Relaxed surfaces of TaNb3N4 (P-6m2)

Miller indices refer to the conventional cell with roughly a = 5.9 Å, c = 2.9 Å. A slab's termination, or an adsorbate's site, needn't be the most stable one. Unless it was free, the lattice is the bulk crystal's, which may come from another functional.

A (10-10) slab (12 N, 9 Nb and 3 Ta atoms), relaxed in r2SCAN with the first 8 atoms held:
24
Lattice="2.8783 0 0 0 5.8988 0 0 0 28.5077" pbc="T T F"
N 1.439 1.496 12.558
N 1.439 4.403 12.558
Nb 0 0 13.403
Ta 0 2.949 13.398
N 1.439 0 15.1
N 1.439 2.949 15.076
Nb 0 1.47 15.949
Nb 0 4.429 15.949
N 1.439 1.457 7.629
N 1.439 4.441 7.629
Ta 0 0 8.228
Nb 0 2.949 8.22
N 1.439 0 9.965
N 1.439 2.949 9.982
Nb 0 1.48 10.827
Nb 0 4.418 10.827
N 1.439 1.455 17.673
N 1.439 4.444 17.673
Ta 0 0 18.512
Nb 0 2.949 18.525
N 1.439 0 20.173
N 1.439 2.949 20.221
Nb 0 1.466 21.046
Nb 0 4.432 21.046

A (11-20) slab (16 N, 12 Nb and 4 Ta atoms), relaxed in r2SCAN:
32
Lattice="2.8783 0 0 0 10.217 0 0 0 26.6885" pbc="T T F"
Nb 0 2.61 7.619
N 1.439 4.115 7.649
Nb 0 0.108 8.906
Ta 0 5.123 8.92
N 1.439 1.729 9.011
N 1.439 6.674 9.057
Nb 0 7.625 10.322
N 1.439 9.38 10.345
N 1.439 4.28 10.414
Nb 0 2.571 10.455
Ta 0 0 11.839
N 1.439 1.677 11.906
Nb 0 5.132 11.886
N 1.439 6.834 11.853
Nb 0 7.677 13.303
N 1.439 9.388 13.292
Nb 0 2.568 13.385
N 1.439 4.279 13.396
Nb 0 0.024 14.803
N 1.439 1.726 14.836
Ta 0 5.109 14.849
N 1.439 6.786 14.782
Nb 0 7.68 16.234
N 1.439 4.271 16.343
N 1.439 9.389 16.274
Nb 0 2.517 16.366
N 1.439 1.565 17.631
N 1.439 6.838 17.677
Ta 0 0.015 17.768
Nb 0 5.217 17.782
N 1.439 9.224 19.04
Nb 0 7.719 19.069

A (21-30) slab (24 N, 18 Nb and 6 Ta atoms), relaxed in r2SCAN with the first 20 atoms held:
48
Lattice="2.8783 0 0 0 15.6067 0 0 0 27.7495" pbc="T T F"
Nb 0 6.136 11.614
Nb 0 13.933 11.62
N 1.439 10.598 12.235
N 1.439 2.763 12.263
Ta 0 1.115 12.58
Nb 0 8.915 12.576
N 1.439 5.59 13.242
N 1.439 13.377 13.224
Nb 0 11.71 13.545
Nb 0 3.9 13.551
N 1.439 0.565 14.166
N 1.439 8.336 14.194
Ta 0 6.689 14.511
Nb 0 14.489 14.507
N 1.439 3.344 15.155
N 1.439 11.164 15.173
Nb 0 1.677 15.475
Nb 0 9.474 15.481
N 1.439 6.139 16.097
N 1.439 13.91 16.125
N 1.439 4.41 7.656
Nb 0 2.945 7.891
N 1.439 7.198 8.587
Ta 0 5.68 8.719
N 1.439 2.292 9.415
N 1.439 10.013 9.57
Nb 0 0.687 9.652
Nb 0 8.424 9.656
N 1.439 5.06 10.327
N 1.439 12.774 10.544
Ta 0 11.169 10.624
Nb 0 3.378 10.681
N 1.439 0.034 11.259
N 1.439 7.817 11.294
Ta 0 12.25 16.437
Nb 0 4.419 16.501
N 1.439 1.106 17.087
N 1.439 8.933 17.052
Nb 0 7.352 17.366
Nb 0 15.015 17.394
N 1.439 3.72 17.93
N 1.439 11.698 18.001
Ta 0 2.224 18.375
Nb 0 10.027 18.377
N 1.439 14.423 18.993
Nb 0 12.758 19.294
N 1.439 1.451 19.814
Nb 0 15.601 20.144

A (40-41) slab (36 N, 27 Nb and 9 Ta atoms), relaxed in r2SCAN with the first 24 atoms held:
72
Lattice="5.8988 0 0 2.9494 12.5958 0 0 0 24.461" pbc="T T F"
N 1.453 1.656 10.986
N 4.446 1.656 10.986
N 2.949 7.969 10.952
N 5.899 7.959 10.975
Ta 0 0 11.169
Nb 4.429 6.299 11.167
Nb 7.369 6.299 11.167
Nb 5.899 12.594 11.174
N 2.949 10.6 12.119
N 5.899 10.59 12.142
N 1.453 4.287 12.153
N 4.446 4.287 12.153
Nb 2.949 2.629 12.341
Ta 5.899 2.631 12.337
Nb 4.429 8.93 12.334
Nb 7.369 8.93 12.334
N 2.949 0.625 13.309
N 5.899 0.635 13.287
N 4.446 6.918 13.321
N 7.352 6.918 13.321
Nb 2.949 5.26 13.509
Ta 5.899 5.262 13.504
Nb 4.429 11.561 13.502
Nb 7.369 11.561 13.502
N 1.498 6.241 7.707
N 4.401 6.241 7.707
N 2.949 12.542 7.698
N 5.899 12.533 7.711
Ta 2.949 4.703 7.783
Nb 5.899 4.699 7.766
Nb 4.42 11.006 7.769
Nb 7.378 11.006 7.769
N 2.949 2.77 8.657
N 5.899 2.756 8.674
N 4.399 9.044 8.682
N 7.398 9.044 8.682
Nb 1.47 1.063 8.76
Nb 4.429 1.063 8.76
Ta 2.949 7.355 8.779
Nb 5.899 7.353 8.771
N 2.949 5.34 9.818
N 5.899 5.329 9.826
N 4.403 11.622 9.841
N 7.394 11.622 9.841
Nb 1.467 3.658 10.034
Nb 4.432 3.658 10.034
Ta 2.949 9.955 10.032
Nb 5.899 9.952 10.034
N 2.949 3.284 14.486
N 5.899 3.29 14.463
N 4.446 9.582 14.49
N 7.351 9.582 14.49
Nb 1.473 1.593 14.64
Nb 4.426 1.593 14.64
Ta 5.899 7.894 14.644
Nb 2.949 7.884 14.651
N 5.899 5.886 15.635
N 2.949 5.867 15.678
N 4.449 12.152 15.706
N 7.349 12.152 15.706
Nb 1.473 4.215 15.879
Nb 4.426 4.215 15.879
Nb 2.949 10.497 15.89
Ta 5.899 10.496 15.862
N 1.476 2.153 16.717
N 4.423 2.153 16.717
N 2.949 8.475 16.702
N 5.899 8.502 16.679
Nb 5.899 0.691 16.926
Ta 2.949 0.763 16.879
Nb 4.423 7.019 16.901
Nb 7.375 7.019 16.901
